Relaxed point defects in Ba5Ge2N6 (C2/c)

Each is one defect in a periodic cell, named by the atoms that it adds and removes. Nearby atoms may have rearranged, and its site needn't be the most stable one. Unless it was free, the lattice is the bulk crystal's, which may come from another functional.

Mn in place of one Ge atom (Ba30Ge11MnN36, atomic moments summing to 2.3 μB), loosely relaxed in r2SCAN:
78
Lattice="10.6468 0 -0.0289 5.3234 10.5339 -0.0144 -2.3608 0 14.0886" pbc="T T T"
Ba 4.707 1.883 0.086
Ba 10.048 5.408 0.056
Ba 4.753 8.917 0.098
N 8.222 0.62 0.79
N 2.954 4.139 0.827
N 8.221 7.637 0.779
Ge 8.075 2.583 1.024
Ge 13.406 6.106 1.023
Ge 8.09 9.606 1.012
N 9.688 3.191 1.731
N 4.375 6.716 1.744
N 9.713 10.182 1.722
N 6.561 3.117 2.03
N 11.888 6.587 2.043
N 6.581 10.16 1.996
Ba 11.815 4.016 2.933
Ba 6.495 0.536 2.982
Ba 6.507 7.57 3.012
Ba 4.69 4.29 3.429
Ba 10.056 7.813 3.491
Ba 10.103 0.786 3.557
Ba 2.97 0.522 4.015
Ba 8.288 4.002 4.03
Ba 13.636 7.559 4.008
N 13.55 10.126 4.95
N 8.243 6.541 4.955
N 2.788 3.105 5.075
N 5.098 6.615 5.241
N 10.476 3.158 5.268
N 10.415 10.19 5.257
Mn 1.363 2.621 6.006
Ge 6.718 6.04 5.958
Ge 12.036 9.603 5.954
N 1.197 0.732 6.174
N 6.584 4.073 6.224
N 11.895 7.636 6.196
Ba 4.768 1.885 6.899
Ba 4.739 8.884 6.937
Ba 10.126 5.368 6.95
Ba 8.867 1.635 7.12
Ba 3.553 5.138 7.131
Ba 8.864 8.624 7.108
N 1.548 2.983 7.813
N 7.016 6.399 7.831
N 12.383 9.931 7.827
Ge 1.55 0.981 8.059
Ge 6.906 4.428 8.092
Ge 12.227 7.961 8.069
N 3.185 0.425 8.736
N 8.526 3.859 8.809
N 3.193 7.349 8.794
N 0.054 0.404 9.056
N 5.387 3.899 9.093
N 10.704 7.465 9.079
Ba 5.314 6.462 10.031
Ba 10.624 10.033 9.979
Ba -0.017 2.951 10.087
Ba 3.582 2.713 10.626
Ba 8.898 6.214 10.572
Ba 3.559 9.713 10.564
Ba 7.132 9.98 11.029
Ba 7.127 2.967 11.074
Ba 1.789 6.511 11.097
N 7.035 0.395 11.991
N 1.727 3.951 12.024
N 7.052 7.433 11.985
N 3.905 0.329 12.299
N 9.25 3.815 12.328
N 3.92 7.355 12.298
Ge 5.523 0.921 13.004
Ge 0.213 4.444 13.047
Ge 5.538 7.956 12.993
N 5.374 2.895 13.232
N 10.669 6.406 13.24
N 5.411 9.927 13.214
Ba 8.881 8.656 13.949
Ba 8.856 1.611 13.979
Ba 3.578 5.152 13.984

Mn in place of one Ge atom (Ba30Ge11MnN36, charge +2, atomic moments summing to 0.9 μB), loosely relaxed in r2SCAN:
78
Lattice="10.6468 0 -0.0289 5.3234 10.5339 -0.0144 -2.3608 0 14.0886" pbc="T T T"
Ba 10.037 5.412 0.038
Ba 4.725 1.887 0.084
Ba 4.732 8.905 0.085
N 8.255 0.641 0.823
N 2.928 4.113 0.839
N 8.248 7.647 0.78
Ge 8.079 2.605 1.037
Ge 13.404 6.095 1.019
Ge 8.081 9.603 1.026
N 4.382 6.676 1.747
N 9.688 10.234 1.722
N 9.687 3.216 1.757
N 11.892 6.595 2.037
N 6.563 3.143 2.054
N 6.572 10.091 2.072
Ba 11.787 4.071 2.913
Ba 6.493 0.548 2.979
Ba 6.517 7.527 2.97
Ba 10.041 0.78 3.432
Ba 4.685 4.331 3.387
Ba 10.056 7.824 3.489
Ba 3.004 0.542 3.99
Ba 8.268 4.052 4.02
Ba 13.641 7.591 3.989
N 13.55 10.146 4.946
N 8.232 6.587 4.962
N 2.726 3.043 5.099
N 10.404 10.195 5.236
N 10.539 3.122 5.267
N 5.085 6.621 5.256
Ge 12.027 9.602 5.935
Mn 1.338 2.577 5.981
Ge 6.715 6.059 5.968
N 1.247 0.78 6.154
N 6.603 4.084 6.218
N 11.882 7.64 6.173
Ba 4.846 1.85 6.944
Ba 4.698 8.85 6.945
Ba 10.089 5.376 6.96
Ba 8.822 1.599 7.146
Ba 3.577 5.126 7.148
Ba 8.89 8.603 7.128
N 1.495 2.989 7.697
N 7.044 6.398 7.838
N 12.333 9.938 7.816
Ge 12.21 7.957 8.049
Ge 1.554 0.963 8.075
Ge 6.912 4.432 8.095
N 3.191 0.476 8.746
N 8.535 3.836 8.794
N 3.189 7.352 8.755
N 0.047 0.401 9.022
N 10.692 7.427 9.049
N 5.393 3.904 9.096
Ba 5.316 6.472 10.03
Ba 10.621 9.992 10.021
Ba 0.008 2.971 10.085
Ba 8.885 6.213 10.579
Ba 3.573 9.72 10.61
Ba 3.641 2.722 10.713
Ba 7.15 2.947 11.063
Ba 1.79 6.508 11.085
Ba 7.127 10.019 11.068
N 7.044 0.384 12.009
N 1.74 3.944 12.025
N 7.053 7.471 11.984
N 3.924 0.311 12.331
N 9.264 3.793 12.308
N 3.917 7.357 12.302
Ge 5.543 0.912 13.031
Ge 0.219 4.427 13.042
Ge 5.534 7.964 12.998
N 5.378 2.891 13.248
N 10.682 6.385 13.241
N 5.359 9.934 13.239
Ba 8.882 1.61 13.971
Ba 3.58 5.147 13.958
Ba 8.879 8.637 13.975
